Relaxed structures: P63/mmc C(0001) on P42/mnm RuO2(110)

15 cells of C(0001) on 4 of RuO2(110), with [2-750] along [1-12]; the film is strained by +1.3% and −1.0% in the plane and +0.2% along its normal. The learned potential PET-MAD placed the film on the substrate, for up to three pairs of terminations. DFT then relaxed up to 6 Å on each side of the interface, with the rest of the substrate held and the rest of the film rigid, and the same atoms of each slab alone.

The interface (C120O64Ru32), relaxed in r2SCAN+rVV10:
216
Lattice="6.2205 6.3195 0 -6.2205 6.3195 0 0 0 38.4" pbc="T T F"
O -0.004 0.005 6.733
O -3.115 6.324 6.733
O -0.004 6.324 6.733
O 3.106 6.324 6.733
Ru -4.668 6.321 7.825
Ru -1.557 6.321 7.825
Ru 1.553 6.32 7.825
Ru 4.663 6.321 7.825
O -1.554 1.961 7.857
O 1.556 1.961 7.857
O -1.553 4.363 7.856
O 1.558 4.363 7.856
O -1.554 8.28 7.857
O 1.556 8.28 7.857
O -1.553 10.682 7.856
O 1.558 10.682 7.856
Ru -3.108 3.162 8.001
Ru 0.002 3.162 8.001
Ru 3.112 3.162 8.001
Ru 0.002 9.482 8.001
O 0.002 0.001 9.115
O -3.109 6.321 9.115
O 0.002 6.321 9.115
O 3.112 6.321 9.115
O -0.001 3.159 9.87
O 3.109 3.159 9.87
O -0.001 9.479 9.87
O 3.109 9.479 9.87
Ru 0.001 0.002 11.055
Ru -1.555 3.16 11.085
Ru 1.555 3.16 11.085
O -4.664 5.1 11.071
O -1.553 5.1 11.071
O 1.557 5.1 11.071
O 4.667 5.1 11.071
Ru -3.109 6.322 11.055
Ru 0.001 6.322 11.055
Ru 3.112 6.322 11.055
O -4.664 7.54 11.069
O -1.554 7.54 11.069
O 1.556 7.54 11.069
O 4.667 7.54 11.069
Ru -1.555 9.48 11.085
Ru 1.555 9.48 11.085
O -3.11 3.16 12.304
O 0 3.16 12.304
O 3.11 3.16 12.304
O 0 9.479 12.304
O 0 0 13.005
O -3.11 6.319 13.005
O 0 6.319 13.005
O 3.11 6.319 13.005
O -1.555 1.937 14.241
O 1.556 1.937 14.242
O -1.555 4.383 14.243
O 1.555 4.383 14.243
Ru -4.665 6.319 14.218
Ru -1.555 6.319 14.218
Ru 1.555 6.319 14.218
Ru 4.665 6.319 14.218
O -1.556 8.256 14.244
O 1.555 8.256 14.243
O -1.555 10.702 14.244
O 1.555 10.702 14.241
Ru -3.11 3.16 14.257
Ru 0 3.16 14.256
Ru 3.11 3.16 14.258
Ru 0 9.479 14.257
O 0 -0.001 15.438
O -3.11 6.321 15.438
O 0 6.32 15.438
O 3.11 6.318 15.438
O -3.111 3.16 16.169
O 0.001 3.161 16.169
O 3.11 3.161 16.172
O -0.002 9.48 16.169
Ru 0 0 17.295
Ru -3.111 6.32 17.295
Ru 0 6.32 17.295
Ru 3.111 6.319 17.294
O -4.665 5.116 17.44
O -1.556 5.117 17.44
O 1.554 5.117 17.44
O 4.666 5.116 17.439
O -4.667 7.524 17.44
O -1.555 7.524 17.44
O 1.556 7.523 17.441
O 4.665 7.524 17.44
Ru -1.555 3.16 17.476
Ru 1.551 3.16 17.477
Ru -1.552 9.479 17.477
Ru 1.555 9.479 17.476
O -3.11 3.164 18.56
O -0.005 3.165 18.569
O 3.109 3.165 18.558
O 0.005 9.484 18.569
C -0.535 1.816 21.19
C -1.78 2.508 21.189
C 0.71 2.51 21.217
C -1.777 3.918 21.186
C 0.711 3.92 21.213
C 3.197 3.924 21.233
C -3.02 4.614 21.174
C -0.533 4.613 21.188
C 1.952 4.617 21.207
C 4.443 4.614 21.21
C -5.509 6.026 21.168
C -3.025 6.027 21.162
C -0.536 6.026 21.169
C 1.953 6.029 21.172
C 4.442 6.026 21.174
C -4.268 6.726 21.174
C -1.78 6.724 21.172
C 0.708 6.723 21.169
C 3.198 6.724 21.169
C 5.687 6.723 21.17
C -4.266 8.138 21.212
C -1.78 8.136 21.212
C 0.709 8.136 21.195
C 3.195 8.136 21.181
C -3.022 8.833 21.236
C -0.536 8.829 21.225
C 1.952 8.831 21.197
C -0.533 10.24 21.223
C 1.954 10.242 21.191
C 0.71 10.934 21.193
C 0.711 1.118 24.515
C -1.78 2.53 24.512
C 0.709 2.529 24.513
C -3.024 3.225 24.513
C -0.535 3.224 24.513
C 1.954 3.223 24.521
C -3.022 4.637 24.511
C -0.534 4.636 24.514
C 1.955 4.634 24.516
C 4.441 4.636 24.516
C -4.268 5.329 24.511
C -1.777 5.331 24.512
C 0.711 5.33 24.516
C 3.197 5.333 24.517
C -4.266 6.741 24.511
C -1.78 6.743 24.514
C 0.708 6.741 24.512
C 3.199 6.745 24.51
C 5.687 6.743 24.514
C -3.024 7.438 24.516
C -0.535 7.437 24.514
C 1.952 7.436 24.512
C 4.444 7.439 24.511
C -3.021 8.85 24.519
C -0.534 8.849 24.515
C 1.954 8.847 24.515
C -1.777 9.544 24.519
C 0.711 9.544 24.515
C 0.708 10.955 24.514
C -0.536 11.651 24.517
C -0.527 1.68 27.819
C -1.772 2.378 27.819
C 0.717 2.378 27.819
C -1.771 3.787 27.819
C 0.717 3.787 27.819
C 3.205 3.787 27.819
C -3.015 4.485 27.819
C -0.527 4.485 27.819
C 1.961 4.485 27.819
C -5.504 5.893 27.819
C -3.015 5.893 27.819
C -0.527 5.893 27.819
C 1.961 5.893 27.819
C 4.449 5.893 27.819
C -4.26 6.591 27.819
C -1.772 6.591 27.819
C 0.717 6.591 27.819
C 3.205 6.591 27.819
C 5.693 6.591 27.819
C -4.26 8 27.819
C -1.771 8 27.819
C 0.717 8 27.819
C 3.205 8 27.819
C -3.015 8.698 27.819
C -0.527 8.698 27.819
C 1.961 8.698 27.819
C -0.527 10.106 27.819
C 1.961 10.106 27.819
C -1.771 10.805 27.819
C 0.717 10.804 27.819
C 0.694 0.907 31.326
C -1.795 2.315 31.327
C 0.694 2.315 31.327
C -0.55 3.013 31.326
C 1.938 3.013 31.326
C -3.039 4.422 31.327
C -0.55 4.422 31.327
C 1.938 4.422 31.327
C -4.283 5.12 31.326
C -1.795 5.12 31.326
C 0.694 5.12 31.326
C 3.182 5.12 31.326
C -4.283 6.528 31.327
C -1.795 6.528 31.327
C 0.694 6.528 31.327
C 3.182 6.528 31.327
C 5.67 6.528 31.327
C -3.039 7.226 31.326
C -0.551 7.226 31.326
C 1.938 7.226 31.326
C 4.426 7.226 31.326
C -3.039 8.635 31.327
C -0.551 8.635 31.327
C 1.938 8.635 31.327
C -1.795 9.333 31.326
C 0.694 9.333 31.326
C 3.182 9.333 31.326
C -1.795 10.741 31.327
C 0.694 10.741 31.327
C -0.55 11.439 31.326

The strained slab of P63/mmc C(0001) alone (C120), relaxed in r2SCAN+rVV10:
120
Lattice="6.2205 6.3195 0 -6.2205 6.3195 0 0 0 24" pbc="T T F"
C -0.495 1.811 7.066
C -1.741 2.503 7.065
C 0.751 2.502 7.068
C -1.733 3.916 7.064
C 0.755 3.914 7.067
C 3.241 3.909 7.065
C -2.979 4.606 7.067
C -0.488 4.609 7.068
C 1.999 4.608 7.065
C 4.483 4.607 7.068
C -5.471 6.026 7.066
C -2.981 6.019 7.065
C -0.492 6.022 7.066
C 1.993 6.02 7.065
C 4.484 6.019 7.066
C -4.224 6.715 7.067
C -1.737 6.713 7.067
C 0.752 6.718 7.067
C 3.239 6.711 7.067
C 5.725 6.718 7.067
C -4.225 8.128 7.064
C -1.732 8.125 7.067
C 0.75 8.13 7.064
C 3.238 8.124 7.066
C -2.977 8.816 7.066
C -0.493 8.826 7.066
C 1.996 8.822 7.068
C -0.489 10.239 7.064
C 1.996 10.234 7.067
C 0.755 10.933 7.066
C -0.488 0.53 10.422
C 0.755 1.224 10.421
C -1.722 2.637 10.422
C 0.765 2.636 10.422
C -2.966 3.332 10.421
C -0.478 3.333 10.423
C 2.006 3.334 10.422
C -2.975 4.745 10.421
C -0.487 4.744 10.422
C 2 4.747 10.422
C 4.49 4.744 10.422
C -4.219 5.439 10.422
C -1.731 5.439 10.421
C 0.756 5.439 10.421
C 3.246 5.438 10.421
C -4.221 6.851 10.422
C -1.732 6.852 10.422
C 0.755 6.851 10.422
C 3.243 6.851 10.421
C -2.977 7.546 10.421
C -0.488 7.546 10.422
C 1.999 7.545 10.422
C 4.489 7.544 10.422
C -2.97 8.959 10.421
C -0.479 8.959 10.422
C 2.01 8.958 10.422
C -1.724 9.651 10.422
C 0.766 9.651 10.421
C 0.759 11.063 10.422
C -0.485 11.757 10.422
C -0.48 1.859 13.724
C -1.724 2.557 13.723
C 0.764 2.557 13.723
C -1.724 3.966 13.724
C 0.764 3.966 13.724
C 3.252 3.966 13.724
C -2.968 4.664 13.723
C -0.48 4.664 13.723
C 2.008 4.664 13.723
C 4.496 4.664 13.723
C -5.456 6.072 13.724
C -2.968 6.072 13.724
C -0.48 6.072 13.724
C 2.008 6.072 13.724
C 4.496 6.072 13.724
C -4.212 6.77 13.723
C -1.724 6.77 13.723
C 0.764 6.77 13.723
C 3.252 6.77 13.723
C 5.74 6.77 13.723
C -4.212 8.179 13.724
C -1.724 8.179 13.724
C 0.764 8.179 13.724
C 3.252 8.179 13.724
C -2.968 8.877 13.723
C -0.48 8.877 13.723
C 2.008 8.877 13.723
C -0.48 10.285 13.724
C 2.008 10.285 13.724
C 0.764 10.983 13.723
C 0.741 1.085 17.231
C -1.747 2.494 17.232
C 0.741 2.494 17.232
C -2.991 3.192 17.231
C -0.503 3.192 17.231
C 1.985 3.192 17.231
C -2.991 4.601 17.232
C -0.503 4.601 17.232
C 1.985 4.601 17.232
C 4.473 4.6 17.232
C -4.235 5.298 17.231
C -1.747 5.298 17.231
C 0.741 5.298 17.231
C 3.229 5.298 17.231
C -4.235 6.707 17.232
C -1.747 6.707 17.232
C 0.741 6.707 17.232
C 3.229 6.707 17.232
C 5.717 6.707 17.232
C -2.991 7.405 17.231
C -0.503 7.405 17.231
C 1.985 7.405 17.231
C 4.473 7.405 17.231
C -2.991 8.813 17.232
C -0.503 8.813 17.232
C 1.985 8.813 17.232
C -1.747 9.511 17.231
C 0.741 9.511 17.231
C 0.741 10.92 17.232
C -0.503 11.618 17.231
